Relaxed structures: YPbPI2

In YPbPI2 at 6 GPa, every Pb atom was replaced by Ge, Sn or Ba. Each began in the structure of YPbPI2, and the atoms and the lattice relaxed at 6 GPa within its symmetry.

YPbPI2 (P-6m2), at 6 GPa, relaxed in r2SCAN+rVV10 (our DFT code):
{"group": "P-6m2", "cell": {"a": 4.313, "c": 10.75}, "sites": [["I", "2i", "2/3", "1/3", 0.3107], ["P", "1e", "2/3", "1/3", 0], ["Pb", "1d", "1/3", "2/3", 0.5], ["Y", "1a", 0, 0, 0]]}

YPbPI2 (P-6m2), at 6 GPa, relaxed in rVV10 (our DFT code):
{"group": "P-6m2", "cell": {"a": 4.334, "c": 10.728}, "sites": [["I", "2i", "2/3", "1/3", 0.305], ["P", "1e", "2/3", "1/3", 0], ["Pb", "1d", "1/3", "2/3", 0.5], ["Y", "1a", 0, 0, 0]]}

YPbPI2 (P-6m2), at 6 GPa, relaxed in LDA (VASP):
{"group": "P-6m2", "cell": {"a": 4.255, "c": 10.398}, "sites": [["I", "2i", "2/3", "1/3", 0.3038], ["P", "1e", "2/3", "1/3", 0], ["Pb", "1d", "1/3", "2/3", 0.5], ["Y", "1a", 0, 0, 0]]}

YGePI2 (P-6m2), at 6 GPa, relaxed in r2SCAN+rVV10 (our DFT code):
{"group": "P-6m2", "cell": {"a": 4.255, "c": 10.407}, "sites": [["Ge", "1d", "1/3", "2/3", 0.5], ["I", "2i", "2/3", "1/3", 0.3217], ["P", "1e", "2/3", "1/3", 0], ["Y", "1a", 0, 0, 0]]}

YGePI2 (P-6m2), at 6 GPa, relaxed in rVV10 (our DFT code):
{"group": "P-6m2", "cell": {"a": 4.288, "c": 10.383}, "sites": [["Ge", "1d", "1/3", "2/3", 0.5], ["I", "2i", "2/3", "1/3", 0.3175], ["P", "1e", "2/3", "1/3", 0], ["Y", "1a", 0, 0, 0]]}

YGePI2 (P-6m2), at 6 GPa, relaxed in LDA (VASP):
{"group": "P-6m2", "cell": {"a": 4.21, "c": 10.02}, "sites": [["Ge", "1d", "1/3", "2/3", 0.5], ["I", "2i", "2/3", "1/3", 0.3161], ["P", "1e", "2/3", "1/3", 0], ["Y", "1a", 0, 0, 0]]}

YSnPI2 (P-6m2), at 6 GPa, relaxed in r2SCAN+rVV10 (our DFT code):
{"group": "P-6m2", "cell": {"a": 4.297, "c": 10.646}, "sites": [["I", "2i", "2/3", "1/3", 0.3123], ["P", "1e", "2/3", "1/3", 0], ["Sn", "1d", "1/3", "2/3", 0.5], ["Y", "1a", 0, 0, 0]]}

YSnPI2 (P-6m2), at 6 GPa, relaxed in rVV10 (our DFT code):
{"group": "P-6m2", "cell": {"a": 4.322, "c": 10.63}, "sites": [["I", "2i", "2/3", "1/3", 0.3067], ["P", "1e", "2/3", "1/3", 0], ["Sn", "1d", "1/3", "2/3", 0.5], ["Y", "1a", 0, 0, 0]]}

YSnPI2 (P-6m2), at 6 GPa, relaxed in LDA (VASP):
{"group": "P-6m2", "cell": {"a": 4.24, "c": 10.287}, "sites": [["I", "2i", "2/3", "1/3", 0.3049], ["P", "1e", "2/3", "1/3", 0], ["Sn", "1d", "1/3", "2/3", 0.5], ["Y", "1a", 0, 0, 0]]}

YBaPI2 (P-6m2), at 6 GPa, relaxed in r2SCAN+rVV10 (our DFT code):
{"group": "P-6m2", "cell": {"a": 4.384, "c": 11.096}, "sites": [["Ba", "1d", "1/3", "2/3", 0.5], ["I", "2i", "2/3", "1/3", 0.3073], ["P", "1e", "2/3", "1/3", 0], ["Y", "1a", 0, 0, 0]]}

YBaPI2 (P-6m2), at 6 GPa, relaxed in rVV10 (our DFT code):
{"group": "P-6m2", "cell": {"a": 4.396, "c": 11.085}, "sites": [["Ba", "1d", "1/3", "2/3", 0.5], ["I", "2i", "2/3", "1/3", 0.3046], ["P", "1e", "2/3", "1/3", 0], ["Y", "1a", 0, 0, 0]]}

YBaPI2 (P-6m2), at 6 GPa, relaxed in LDA (VASP):
{"group": "P-6m2", "cell": {"a": 4.323, "c": 10.781}, "sites": [["Ba", "1d", "1/3", "2/3", 0.5], ["I", "2i", "2/3", "1/3", 0.3043], ["P", "1e", "2/3", "1/3", 0], ["Y", "1a", 0, 0, 0]]}
